Relaxed surfaces of CsAgZrS3 (P21/m)

Miller indices refer to the conventional cell with roughly a = 8.7 Å, b = 3.9 Å, c = 9.9 Å, beta = 112.9°. A slab's termination, or an adsorbate's site, needn't be the most stable one. Unless it was free, the lattice is the bulk crystal's, which may come from another functional.

A (010) slab (6 Ag, 6 Cs, 18 S and 6 Zr atoms), relaxed in r2SCAN+rVV10:
36
Lattice="8.7359 0 0 -3.8438 9.091 0 0 0 26.0651" pbc="T T F"
S -1.034 5.956 7.474
Cs 4.046 7.003 7.814
S 3.659 1.082 7.993
Ag 6.874 3.707 8.107
S 7.321 1.322 8.293
Zr -0.574 7.953 8.762
Zr 5.492 1.474 9.834
Cs 1.286 2.789 9.788
S 4.852 3.916 9.9
Ag -1.926 5.618 10.11
S 1.352 7.856 10.188
S -2.352 8.113 10.429
S 7.134 1.213 11.923
S 3.629 1.212 12.001
Ag 6.489 3.632 11.989
S -0.121 5.258 11.965
Cs 3.794 6.566 12.201
Zr -0.518 7.725 12.343
Zr 5.41 1.366 13.722
Cs 1.098 2.525 13.864
S 5.013 3.833 14.101
Ag -1.597 5.459 14.076
S -2.242 7.878 14.142
S 1.263 7.879 14.064
S 7.244 0.978 15.636
S 3.54 1.235 15.877
Ag 6.818 3.473 15.955
S 0.04 5.175 16.165
Zr -0.6 7.617 16.231
Cs 3.606 6.302 16.277
Zr 5.466 1.138 17.303
S -2.429 7.769 17.772
Ag -1.982 5.384 17.958
S 1.233 8.009 18.072
Cs 0.846 2.088 18.251
S 5.926 3.135 18.591

A (110) slab (6 Ag, 6 Cs, 18 S and 6 Zr atoms), relaxed in r2SCAN+rVV10:
36
Lattice="9.5564 0 0 -3.5138 9.2235 0 0 0 26.8234" pbc="T T F"
Cs 5.713 7.252 8.082
S 8.4 1.306 8.751
Ag 8.036 3.717 8.847
S -0.433 5.94 8.907
S 2.19 8.228 9.097
S 5.613 3.787 9.753
Zr 6.266 1.329 9.874
Zr 0.085 7.839 10.39
S 3.679 1.101 10.77
Ag -1.902 5.487 10.975
S -2.415 7.958 11.348
Cs 0.725 2.454 11.396
Cs 3.95 6.4 11.584
S 6.953 0.86 12.229
Ag 6.334 3.34 12.178
S 0.837 7.431 12.685
Zr 4.568 0.89 13.2
S -1.222 4.687 13.306
S 4.124 3.34 13.518
Zr -1.667 7.137 13.624
S 2.064 0.596 14.139
Ag 6.124 4.687 14.645
S 5.505 7.167 14.594
Cs 8.508 1.627 15.24
Cs 2.176 5.573 15.427
S 5.317 0.069 15.475
Ag 4.804 2.54 15.848
S -0.777 6.926 16.053
Zr 2.816 0.188 16.433
Zr 6.192 6.698 16.949
S 6.845 4.24 17.071
S -2.802 9.023 17.727
S 3.334 2.087 17.916
Ag 4.422 4.309 17.976
S 4.058 6.721 18.072
Cs 6.745 0.775 18.742

A (011) slab (6 Ag, 6 Cs, 18 S and 6 Zr atoms), relaxed in r2SCAN+rVV10:
36
Lattice="8.7359 0 0 -3.8438 9.882 0 0 0 27.9695" pbc="T T F"
S 7.415 2.62 8.618
S 4.584 0.4 9.035
Ag -1.815 4.953 9.166
S -0.853 7.236 9.345
Cs 4.191 8.796 9.605
Zr 5.644 2.304 10.195
Cs 1.428 3.959 10.25
S 4.865 4.628 10.77
Zr -0.297 9.035 10.946
Ag -1.745 6.325 11.589
S 3.583 1.524 11.998
S 7.189 1.453 12.004
S 1.387 8.354 12.554
Ag 6.449 3.803 12.692
S -2.184 8.564 12.655
S -0.093 5.163 13.206
Zr 5.372 0.966 13.706
Cs 3.856 6.419 13.728
Cs 1.036 1.944 14.242
Zr -0.48 7.397 14.264
S 4.985 3.2 14.763
Ag -1.557 4.56 15.278
S 3.232 9.681 15.314
S 3.505 0.01 15.415
S 1.309 6.839 15.971
S -2.297 6.91 15.966
Ag 6.637 2.038 16.381
Zr 1.345 9.21 17.024
S 0.027 3.735 17.2
Cs 3.464 4.404 17.719
Zr -0.752 6.059 17.774
Cs -3.143 9.45 18.364
S 5.745 1.127 18.624
Ag 6.707 3.41 18.804
S 0.308 7.963 18.934
S 6.213 5.743 19.351

A (210) slab (8 Ag, 8 Cs, 24 S and 8 Zr atoms), relaxed in r2SCAN+rVV10:
48
Lattice="9.8702 0 0 3.4021 11.1703 0 0 0 26.1484" pbc="T T F"
S 8.457 3.562 7.768
Cs 11.637 9.052 7.984
S 0.544 0.777 8.12
Ag 8.91 5.705 8.806
Zr 10.592 3.206 8.855
S 11.518 5.644 8.948
Cs 5.275 4.919 9.148
S 4.953 8.645 9.051
Ag 7.324 8.135 9.42
S 8.294 10.498 9.402
S 3.113 2.372 9.518
Zr 5.762 10.915 9.451
Cs 7.896 0.744 10.759
S 8.196 6.368 11.03
S 10.109 3.386 11.242
Zr 10.733 6.053 11.338
Ag 9.214 8.798 11.288
S 11.613 8.409 11.659
S 1.669 0.089 11.833
Ag 7.571 10.923 11.919
Zr 2.654 2.506 12.009
S 3.106 5.058 12.234
S 5.073 2.095 12.448
Cs 5.266 7.678 12.36
S 8.199 9.076 13.701
Cs 8.007 3.492 13.789
S 10.166 6.113 13.914
Zr 10.619 8.664 14.139
Ag 5.701 0.247 14.23
S 11.603 11.081 14.315
S 1.659 2.761 14.489
Zr 2.539 5.117 14.81
Ag 4.058 2.373 14.861
S 3.164 7.784 14.906
S 5.076 4.802 15.118
Cs 5.376 10.426 15.39
S 10.159 8.798 16.63
Zr 7.511 0.255 16.697
S 4.979 0.672 16.746
Ag 5.949 3.036 16.728
Cs 7.998 6.251 17
S 8.319 2.525 17.097
S 1.755 5.526 17.2
Ag 4.362 5.465 17.343
Zr 2.68 7.964 17.293
S 12.728 10.393 18.029
Cs 1.636 2.118 18.164
S 4.815 7.608 18.38

A (100) slab (4 Ag, 4 Cs, 12 S and 4 Zr atoms), relaxed in r2SCAN+rVV10:
24
Lattice="3.874 0 0 0 9.8702 0 0 0 31.3377" pbc="T T F"
Ag 0.969 0.766 8.44
S 0.969 8.163 8.674
S 2.906 1.702 9.597
Cs 0.969 4.611 9.708
Zr 2.906 9.052 10.132
S 2.906 6.782 11.448
S 0.969 9.575 11.859
Zr 0.969 7.316 13.145
S 0.969 4.834 13.649
Cs 2.906 1.847 13.694
S 2.906 8.208 14.643
Ag 2.906 5.757 15.095
Ag 0.969 4.113 16.242
S 0.969 1.663 16.695
Cs 0.969 8.023 17.643
S 2.906 5.036 17.689
Zr 2.906 2.554 18.192
S 2.906 0.295 19.478
S 0.969 3.088 19.89
Zr 0.969 0.818 21.206
Cs 2.906 5.259 21.63
S 0.969 8.168 21.741
S 2.906 1.708 22.664
Ag 2.906 9.105 22.897

A (11-1) slab (6 Ag, 6 Cs, 18 S and 6 Zr atoms), relaxed in r2SCAN+rVV10 with the first 12 atoms held:
36
Lattice="9.5564 0 0 4.4721 9.3048 0 0 0 26.1187" pbc="T T F"
S 2.154 2.062 11.65
Cs 8.6 3.458 12.103
Zr 6.34 8.802 12.08
Ag 4.868 4.618 12.324
S 6.783 6.427 12.799
S 5.346 2.285 13.051
S 13.527 9.284 13.068
S 2.534 5.142 13.32
Ag 4.449 6.951 13.794
Zr 2.977 2.767 14.039
Cs 10.273 8.111 14.016
S 2.691 0.202 14.469
S 3.908 1.063 8.059
Cs 10.413 2.708 8.456
S 8.293 5.883 8.523
Ag 6.771 3.942 8.989
Zr 7.802 8.24 8.958
S 5.487 8.564 9.643
S 4.265 4.342 9.712
S 7.044 1.627 9.784
Ag 5.988 6.185 10.335
Cs 11.892 7.315 10.268
Zr 4.748 2.006 10.45
S 8.803 8.716 11.093
S 10.071 2.853 15.025
Zr 9.654 0.258 15.669
Ag 3.329 5.384 15.784
Cs 6.982 4.254 15.851
S 7.358 0.638 16.335
S 5.052 7.227 16.407
S 3.83 3.005 16.476
Ag 12.102 7.627 17.13
Zr 11.071 3.329 17.161
S 10.58 5.686 17.596
Cs 8.46 8.861 17.662
S 0.937 1.201 18.06

A (10-1) slab (8 Ag, 8 Cs, 24 S and 8 Zr atoms), relaxed in r2SCAN+rVV10:
48
Lattice="7.7481 0 0 0 10.3237 0 0 0 32.1721" pbc="T T F"
Cs 4.882 7.612 8.501
Cs 2.858 2.716 8.879
S 0.98 0.229 10.326
S 4.827 0.223 10.298
S 0.961 4.561 10.932
S 4.842 4.608 10.891
S 2.89 7.519 11.033
S 6.802 7.526 11.042
Ag 4.865 2.12 11.925
Ag 0.942 2.117 11.959
Zr 2.889 9.954 11.992
Zr 6.795 9.968 11.961
Ag 2.915 4.035 12.549
Ag 6.763 4.052 12.54
Zr 0.972 6.525 12.481
Zr 4.842 6.534 12.527
S 0.964 8.978 13.447
S 4.847 8.977 13.434
S 2.92 1.59 13.576
S 6.764 1.576 13.579
S 2.907 5.944 14.155
S 6.781 5.945 14.154
Cs 0.965 3.468 15.883
Cs 4.845 3.471 15.894
Cs 2.909 8.9 16.289
Cs 6.777 8.897 16.278
S 0.967 6.424 18.017
S 4.841 6.422 18.018
S 0.954 0.454 18.596
S 4.858 0.468 18.594
S 2.91 3.39 18.725
S 6.776 3.391 18.738
Zr 6.78 5.834 19.645
Ag 0.959 8.333 19.623
Ag 4.859 8.316 19.632
Zr 2.902 5.843 19.691
Zr 0.985 2.414 20.18
Zr 4.828 2.4 20.212
Ag 6.757 10.248 20.247
Ag 2.932 10.251 20.213
S 0.984 4.849 21.139
S 4.82 4.842 21.13
S 2.913 7.806 21.24
S 6.78 7.76 21.281
S 2.894 1.815 21.846
S 6.795 1.822 21.874
Cs 1.016 9.652 23.293
Cs 6.74 4.756 23.671
